Relaxed structures from a DFT study of the Σ5 (740)/(810)[001] asymmetric tilt grain boundary in fcc Cu

They can include metastable forms and reference structures, such as a clean host or a free molecule. Learned potentials proposed many of the starting structures, and made any amorphous part.

One form of the boundary (Cu222), relaxed in r2SCAN:
222
Lattice="7.1513 0 0.0095 -1.7878 14.4139 -0.0055 -1.8147 -3.0082 25.172" pbc="T T T"
Cu 0.004 5.223 0.11
Cu 3.573 5.212 0.106
Cu 1.786 1.211 0.367
Cu 5.365 1.207 0.364
Cu 5.367 11.648 0.527
Cu 1.784 11.656 0.501
Cu 0.002 7.647 0.791
Cu 3.574 7.648 0.78
Cu 1.785 3.651 1.009
Cu 5.366 3.658 1.03
Cu -1.792 14.089 1.224
Cu 1.792 14.085 1.224
Cu -0.017 10.09 1.406
Cu 3.592 10.092 1.411
Cu 5.361 6.109 1.637
Cu 1.79 6.1 1.674
Cu -0.011 2.1 1.919
Cu 3.587 2.093 1.927
Cu -0.011 12.544 2.057
Cu 3.586 12.546 2.059
Cu 1.789 8.522 2.335
Cu 5.363 8.517 2.359
Cu 0.016 4.559 2.535
Cu 3.56 4.555 2.534
Cu 1.783 0.538 2.804
Cu 5.368 0.548 2.829
Cu 1.789 10.991 2.886
Cu 5.362 10.961 3.011
Cu 0.01 7.012 3.244
Cu 3.566 7.009 3.239
Cu 1.788 2.96 3.437
Cu 5.364 2.979 3.493
Cu -1.793 13.413 3.683
Cu 1.793 13.439 3.668
Cu 0.013 9.402 3.803
Cu 3.564 9.397 3.802
Cu 5.364 5.487 4.009
Cu 1.788 5.463 4.164
Cu 0.02 1.428 4.367
Cu 3.553 1.426 4.373
Cu 0.03 11.89 4.429
Cu 3.546 11.892 4.438
Cu 0.06 3.825 4.889
Cu 3.517 3.826 4.889
Cu 1.787 7.895 4.988
Cu 5.367 8.09 5.047
Cu 1.794 10.309 5.244
Cu 1.775 -0.183 5.277
Cu 5.379 -0.201 5.327
Cu -0.066 6.339 5.601
Cu 3.642 6.34 5.597
Cu -0.517 10.17 5.994
Cu 4.114 10.168 5.984
Cu 5.359 2.23 6.057
Cu -1.778 12.426 6.057
Cu 1.773 12.58 6.101
Cu 1.792 2.477 6.216
Cu 5.365 4.567 6.222
Cu 3.529 0.737 6.679
Cu 0.047 0.752 6.678
Cu 0.417 4.485 7.14
Cu 3.164 4.487 7.141
Cu 1.789 6.504 7.2
Cu 5.361 6.615 7.33
Cu 0.039 8.229 7.342
Cu 3.534 8.234 7.337
Cu 1.786 10.019 7.622
Cu -0.005 11.759 7.847
Cu 3.579 11.759 7.832
Cu -1.787 9.921 7.931
Cu 3.576 -0.984 8.314
Cu 5.365 0.772 8.307
Cu -1.788 13.415 8.269
Cu 1.787 0.774 8.365
Cu 0.006 2.531 8.477
Cu 3.571 2.529 8.473
Cu 5.363 4.368 8.683
Cu 1.789 4.348 9.023
Cu 0.023 6.178 8.992
Cu 3.552 6.18 8.994
Cu 1.788 7.961 9.207
Cu -1.788 7.947 9.309
Cu 0.053 9.701 9.482
Cu 3.523 9.7 9.48
Cu 1.79 11.446 9.707
Cu -1.788 11.472 9.758
Cu 1.785 -1.188 9.973
Cu 5.368 -1.19 9.967
Cu -0.013 0.611 10.144
Cu 3.591 0.624 10.157
Cu 5.367 2.378 10.29
Cu 1.787 2.34 10.353
Cu -0.057 4.143 10.56
Cu 3.637 4.142 10.559
Cu 5.365 5.925 10.77
Cu 1.79 5.964 10.839
Cu 0.014 7.696 11.034
Cu 3.565 7.697 11.036
Cu 1.79 9.446 11.284
Cu -1.786 9.47 11.258
Cu 0.012 11.226 11.496
Cu 3.567 11.223 11.493
Cu 0.002 -1.393 11.726
Cu 3.578 -1.395 11.706
Cu 1.79 0.389 11.921
Cu 5.367 0.395 11.921
Cu -0.011 2.168 12.121
Cu 3.592 2.173 12.126
Cu 1.79 3.932 12.312
Cu 5.368 3.929 12.371
Cu -0.015 5.701 12.587
Cu 3.597 5.699 12.587
Cu -1.786 7.471 12.803
Cu 1.792 7.468 12.862
Cu -0.01 9.227 13.048
Cu 3.593 9.232 13.053
Cu -1.785 11.006 13.253
Cu 1.792 11.011 13.253
Cu 3.58 12.793 13.448
Cu 0.004 12.795 13.468
Cu 0.015 0.177 13.681
Cu 3.57 0.174 13.678
Cu 5.368 1.93 13.915
Cu 1.792 1.954 13.89
Cu 0.017 3.703 14.137
Cu 3.568 3.704 14.14
Cu 1.792 5.436 14.334
Cu -1.783 5.475 14.403
Cu -0.054 7.258 14.614
Cu 3.64 7.257 14.614
Cu 1.795 9.06 14.821
Cu -1.785 9.022 14.883
Cu -0.009 10.776 15.017
Cu 3.595 10.79 15.03
Cu -1.786 12.59 15.207
Cu 1.797 12.588 15.201
Cu 5.37 -0.071 15.415
Cu 1.792 -0.046 15.467
Cu 0.059 1.7 15.694
Cu 3.529 1.699 15.691
Cu -1.782 3.453 15.856
Cu 1.794 3.439 15.967
Cu 0.03 5.22 16.179
Cu 3.559 5.223 16.182
Cu 1.793 7.052 16.151
Cu -1.781 7.032 16.491
Cu 0.011 8.872 16.7
Cu 3.576 8.869 16.697
Cu 1.795 10.626 16.809
Cu 5.37 -2.015 16.905
Cu -1.783 10.628 16.867
Cu 0.006 12.385 16.86
Cu 5.369 1.479 17.243
Cu 0.003 -0.359 17.342
Cu 3.587 -0.359 17.327
Cu 1.796 1.382 17.551
Cu 0.048 3.166 17.836
Cu 3.543 3.171 17.832
Cu -1.779 4.785 17.844
Cu 1.793 4.896 17.973
Cu 0.418 6.913 18.032
Cu 3.165 6.916 18.034
Cu 3.535 10.648 18.496
Cu 0.053 10.664 18.495
Cu -1.783 6.833 18.951
Cu 1.79 8.923 18.958
Cu 1.809 -1.179 19.072
Cu 5.36 -1.026 19.117
Cu -1.777 9.17 19.117
Cu -0.532 1.233 19.19
Cu 4.099 1.231 19.18
Cu -0.06 5.06 19.577
Cu 3.648 5.061 19.572
Cu -1.796 11.602 19.846
Cu 1.788 1.091 19.929
Cu 1.807 11.583 19.896
Cu -1.785 3.31 20.127
Cu 1.795 3.506 20.186
Cu 0.065 7.574 20.285
Cu 3.522 7.575 20.285
Cu 0.036 -0.492 20.736
Cu 3.552 -0.49 20.745
Cu 0.029 9.974 20.801
Cu 3.562 9.973 20.807
Cu 1.794 5.937 21.01
Cu -1.782 5.913 21.165
Cu 0.018 2.004 21.371
Cu 3.569 1.998 21.371
Cu 1.789 -2.039 21.505
Cu 5.375 -2.012 21.49
Cu -1.782 8.421 21.681
Cu 1.794 8.44 21.737
Cu 0.016 4.391 21.935
Cu 3.572 4.388 21.93
Cu -1.78 0.439 22.162
Cu 1.793 0.409 22.288
Cu -1.786 10.852 22.345
Cu 1.799 10.863 22.37
Cu 0.022 6.845 22.639
Cu 3.566 6.841 22.638
Cu -1.781 2.884 22.814
Cu 1.794 2.878 22.839
Cu -0.004 -1.146 23.115
Cu 3.593 -1.144 23.117
Cu -0.005 9.307 23.246
Cu 3.593 9.3 23.255
Cu -1.779 5.292 23.537
Cu 1.792 5.3 23.499
Cu -0.01 1.309 23.763
Cu 3.599 1.31 23.768
Cu 5.374 -2.688 23.95
Cu 1.79 -2.685 23.95
Cu -1.784 7.743 24.144
Cu 1.797 7.749 24.165
Cu 0.008 3.752 24.394
Cu 3.58 3.753 24.383
Cu -1.785 -0.248 24.646
Cu 1.798 -0.256 24.672
Cu -1.783 10.193 24.809
Cu 1.796 10.189 24.807
Cu 0.009 6.189 25.067
Cu 3.579 6.177 25.064

One form of the boundary (Cu110), relaxed in r2SCAN:
110
Lattice="3.5757 0 0 1.7878 14.4139 0.0013 -1.7878 -3.0615 25.0154" pbc="T T T"
Cu 2.682 12.415 0.126
Cu 4.47 8.425 0.354
Cu 2.682 4.443 0.492
Cu 0.894 0.442 0.781
Cu 4.47 10.858 1.053
Cu 2.682 6.877 1.212
Cu 0.894 2.882 1.403
Cu 4.47 13.303 1.654
Cu 2.682 9.314 1.933
Cu 0.894 5.339 2.072
Cu 2.682 1.327 2.337
Cu 2.682 11.725 2.596
Cu 0.894 7.777 2.768
Cu 2.682 3.793 2.881
Cu 0.894 -0.239 3.239
Cu 4.47 10.216 3.535
Cu 2.682 6.196 3.649
Cu 0.894 2.208 3.899
Cu 4.47 12.61 4.018
Cu 2.682 8.641 4.363
Cu 0.894 4.723 4.532
Cu 2.682 0.602 4.746
Cu 0.894 7.034 5.1
Cu 2.682 3.296 5.199
Cu 2.682 11.17 5.375
Cu 0.894 9.388 5.83
Cu 4.47 12.806 6.31
Cu 0.894 0.105 6.398
Cu 2.682 5.55 6.561
Cu 0.894 3.626 6.83
Cu 2.682 1.759 6.88
Cu 0.894 7.298 7.371
Cu 2.682 9.055 7.461
Cu 4.47 10.816 7.733
Cu 2.682 12.512 7.984
Cu 2.682 -0.158 8.291
Cu 0.894 1.672 8.503
Cu 2.682 3.529 8.584
Cu 0.894 5.259 8.705
Cu 2.682 6.995 9.01
Cu 0.894 8.806 9.284
Cu 2.682 10.537 9.525
Cu 4.47 12.285 9.782
Cu 0.894 -0.331 10.013
Cu 2.682 1.5 10.211
Cu 0.894 3.303 10.381
Cu 2.682 5.04 10.575
Cu 0.894 6.77 10.795
Cu 2.682 8.523 11.053
Cu 0.894 10.294 11.309
Cu 2.682 12.078 11.536
Cu 2.682 -0.524 11.739
Cu 0.894 1.292 11.952
Cu 2.682 3.071 12.178
Cu 0.894 4.815 12.399
Cu 2.682 6.54 12.617
Cu 0.894 8.283 12.838
Cu 2.682 10.063 13.063
Cu 0.894 11.878 13.277
Cu 0.894 -0.723 13.479
Cu 2.682 1.061 13.707
Cu 0.894 2.832 13.963
Cu 2.682 4.584 14.221
Cu 0.894 6.315 14.441
Cu 2.682 8.051 14.635
Cu 0.894 9.855 14.805
Cu 2.682 11.686 15.002
Cu -0.894 -0.93 15.234
Cu 0.894 0.818 15.491
Cu 2.682 2.549 15.731
Cu 0.894 4.36 16.006
Cu 2.682 6.096 16.311
Cu 0.894 7.825 16.432
Cu 2.682 9.683 16.513
Cu 0.894 11.513 16.725
Cu 0.894 -1.158 17.032
Cu -0.894 0.539 17.283
Cu 0.894 2.3 17.555
Cu 2.682 4.057 17.644
Cu 0.894 9.596 18.136
Cu 2.682 7.729 18.185
Cu 0.894 5.805 18.454
Cu 2.682 11.25 18.617
Cu -0.894 -1.451 18.705
Cu 2.682 1.967 19.186
Cu 0.894 0.185 19.64
Cu 0.894 8.059 19.817
Cu 2.682 4.321 19.916
Cu 0.894 10.753 20.269
Cu 2.682 6.632 20.483
Cu 0.894 2.714 20.653
Cu -0.894 -1.255 20.998
Cu 2.682 9.146 21.117
Cu 0.894 5.159 21.367
Cu -0.894 1.139 21.481
Cu 2.682 11.594 21.776
Cu 0.894 7.561 22.135
Cu 2.682 3.578 22.248
Cu 0.894 -0.37 22.419
Cu 0.894 10.027 22.679
Cu 2.682 6.016 22.944
Cu 0.894 2.041 23.082
Cu -0.894 -1.948 23.362
Cu 2.682 8.473 23.613
Cu 0.894 4.478 23.803
Cu -0.894 0.496 23.963
Cu 2.682 10.913 24.235
Cu 0.894 6.911 24.523
Cu -0.894 2.93 24.661
Cu 0.894 -1.06 24.89

One form of the boundary (Cu222), relaxed in r2SCAN:
222
Lattice="7.1513 0 0.0094 -1.7878 14.4139 -0.0057 -1.8146 -3.0081 25.172" pbc="T T T"
Cu 0.004 5.223 0.11
Cu 3.573 5.212 0.106
Cu 1.786 1.211 0.367
Cu 5.365 1.207 0.364
Cu 5.367 11.648 0.527
Cu 1.784 11.656 0.501
Cu 0.002 7.647 0.791
Cu 3.574 7.648 0.78
Cu 1.785 3.651 1.009
Cu 5.366 3.658 1.03
Cu -1.792 14.089 1.224
Cu 1.792 14.085 1.224
Cu -0.017 10.09 1.406
Cu 3.592 10.092 1.411
Cu 5.361 6.109 1.637
Cu 1.79 6.1 1.674
Cu -0.011 2.1 1.919
Cu 3.587 2.093 1.927
Cu -0.011 12.544 2.057
Cu 3.586 12.546 2.059
Cu 1.789 8.522 2.335
Cu 5.363 8.517 2.359
Cu 0.016 4.559 2.535
Cu 3.56 4.555 2.534
Cu 1.783 0.538 2.804
Cu 5.368 0.548 2.829
Cu 1.789 10.991 2.886
Cu 5.362 10.961 3.011
Cu 0.01 7.012 3.244
Cu 3.566 7.009 3.239
Cu 1.788 2.96 3.437
Cu 5.364 2.979 3.493
Cu -1.793 13.413 3.684
Cu 1.793 13.439 3.669
Cu 0.013 9.402 3.803
Cu 3.564 9.397 3.802
Cu 5.364 5.487 4.009
Cu 1.788 5.463 4.163
Cu 0.02 1.427 4.367
Cu 3.553 1.426 4.373
Cu 0.03 11.89 4.429
Cu 3.546 11.892 4.438
Cu 0.06 3.825 4.889
Cu 3.517 3.826 4.889
Cu 1.787 7.894 4.988
Cu 5.367 8.09 5.047
Cu 1.794 10.309 5.244
Cu 1.775 -0.183 5.278
Cu 5.379 -0.202 5.328
Cu -0.066 6.339 5.601
Cu 3.642 6.34 5.597
Cu -0.517 10.169 5.994
Cu 4.114 10.167 5.984
Cu 5.359 2.23 6.057
Cu -1.778 12.426 6.057
Cu 1.773 12.579 6.101
Cu 1.793 2.477 6.217
Cu 5.366 4.567 6.222
Cu 3.529 0.736 6.679
Cu 0.047 0.752 6.678
Cu 0.417 4.484 7.14
Cu 3.164 4.487 7.142
Cu 1.789 6.504 7.201
Cu 5.361 6.615 7.33
Cu 0.04 8.229 7.342
Cu 3.534 8.234 7.338
Cu 1.786 10.018 7.622
Cu -0.005 11.759 7.847
Cu 3.579 11.759 7.832
Cu -1.787 9.921 7.931
Cu 3.576 -0.985 8.32
Cu 5.365 0.772 8.307
Cu -1.788 13.415 8.263
Cu 1.787 0.774 8.365
Cu 0.006 2.531 8.477
Cu 3.571 2.528 8.473
Cu 5.363 4.368 8.683
Cu 1.789 4.348 9.023
Cu 0.023 6.177 8.992
Cu 3.552 6.18 8.994
Cu 1.788 7.961 9.207
Cu -1.788 7.947 9.309
Cu 0.053 9.701 9.482
Cu 3.524 9.7 9.48
Cu 1.79 11.446 9.707
Cu -1.788 11.471 9.758
Cu 1.785 -1.188 9.973
Cu 5.368 -1.19 9.967
Cu -0.013 0.61 10.144
Cu 3.591 0.624 10.157
Cu 5.367 2.378 10.29
Cu 1.787 2.34 10.353
Cu -0.057 4.143 10.56
Cu 3.637 4.142 10.56
Cu 5.365 5.925 10.77
Cu 1.79 5.964 10.839
Cu 0.014 7.696 11.034
Cu 3.565 7.697 11.036
Cu 1.79 9.446 11.284
Cu -1.786 9.47 11.258
Cu 0.012 11.226 11.496
Cu 3.567 11.223 11.493
Cu 0.002 -1.393 11.726
Cu 3.578 -1.395 11.706
Cu 1.79 0.389 11.921
Cu 5.367 0.395 11.921
Cu -0.011 2.168 12.121
Cu 3.592 2.173 12.126
Cu 1.79 3.932 12.312
Cu 5.368 3.929 12.371
Cu -0.015 5.701 12.587
Cu 3.597 5.699 12.587
Cu -1.786 7.471 12.803
Cu 1.792 7.468 12.862
Cu -0.01 9.227 13.048
Cu 3.593 9.232 13.053
Cu -1.785 11.005 13.252
Cu 1.792 11.011 13.253
Cu 3.58 12.793 13.448
Cu 0.004 12.795 13.468
Cu 0.015 0.177 13.681
Cu 3.57 0.174 13.678
Cu 5.368 1.93 13.915
Cu 1.792 1.954 13.89
Cu 0.017 3.703 14.137
Cu 3.568 3.704 14.14
Cu 1.792 5.436 14.334
Cu -1.783 5.475 14.403
Cu -0.055 7.258 14.614
Cu 3.64 7.257 14.614
Cu 1.795 9.06 14.821
Cu -1.785 9.022 14.883
Cu -0.009 10.776 15.017
Cu 3.595 10.79 15.03
Cu -1.786 12.59 15.207
Cu 1.797 12.588 15.201
Cu 5.37 -0.071 15.415
Cu 1.792 -0.046 15.467
Cu 0.059 1.7 15.694
Cu 3.529 1.699 15.692
Cu -1.782 3.454 15.856
Cu 1.794 3.439 15.967
Cu 0.03 5.22 16.179
Cu 3.559 5.223 16.182
Cu 1.793 7.052 16.151
Cu -1.781 7.032 16.491
Cu 0.011 8.872 16.7
Cu 3.576 8.87 16.697
Cu 1.795 10.626 16.809
Cu 5.37 -2.015 16.911
Cu -1.783 10.628 16.867
Cu 0.006 12.385 16.854
Cu 5.369 1.479 17.243
Cu 0.003 -0.359 17.342
Cu 3.587 -0.359 17.327
Cu 1.796 1.382 17.551
Cu 0.048 3.166 17.836
Cu 3.543 3.171 17.832
Cu -1.779 4.785 17.844
Cu 1.793 4.896 17.973
Cu 0.418 6.913 18.032
Cu 3.165 6.916 18.033
Cu 3.535 10.648 18.495
Cu 0.053 10.664 18.495
Cu -1.783 6.833 18.952
Cu 1.789 8.923 18.957
Cu 1.809 -1.179 19.072
Cu 5.36 -1.026 19.117
Cu -1.776 9.17 19.117
Cu -0.532 1.233 19.189
Cu 4.099 1.231 19.18
Cu -0.06 5.06 19.577
Cu 3.648 5.061 19.573
Cu -1.797 11.602 19.846
Cu 1.788 1.091 19.929
Cu 1.807 11.583 19.896
Cu -1.785 3.31 20.127
Cu 1.795 3.506 20.186
Cu 0.065 7.574 20.284
Cu 3.522 7.575 20.285
Cu 0.036 -0.492 20.736
Cu 3.552 -0.49 20.745
Cu 0.029 9.974 20.801
Cu 3.562 9.973 20.807
Cu 1.794 5.937 21.01
Cu -1.782 5.913 21.165
Cu 0.018 2.003 21.371
Cu 3.569 1.998 21.371
Cu 1.789 -2.039 21.505
Cu 5.375 -2.013 21.49
Cu -1.782 8.421 21.68
Cu 1.794 8.44 21.737
Cu 0.016 4.391 21.935
Cu 3.572 4.388 21.93
Cu -1.78 0.439 22.162
Cu 1.793 0.409 22.288
Cu -1.786 10.852 22.345
Cu 1.799 10.862 22.37
Cu 0.022 6.845 22.639
Cu 3.566 6.841 22.638
Cu -1.781 2.883 22.814
Cu 1.794 2.878 22.839
Cu -0.004 -1.146 23.115
Cu 3.593 -1.144 23.117
Cu -0.005 9.307 23.246
Cu 3.593 9.3 23.255
Cu -1.779 5.291 23.537
Cu 1.792 5.3 23.5
Cu -0.01 1.309 23.763
Cu 3.599 1.31 23.768
Cu 5.374 -2.689 23.95
Cu 1.79 -2.685 23.95
Cu -1.784 7.742 24.144
Cu 1.797 7.749 24.165
Cu 0.008 3.752 24.394
Cu 3.58 3.753 24.383
Cu -1.785 -0.248 24.646
Cu 1.798 -0.256 24.672
Cu -1.783 10.193 24.809
Cu 1.796 10.189 24.807
Cu 0.009 6.188 25.068
Cu 3.579 6.177 25.064
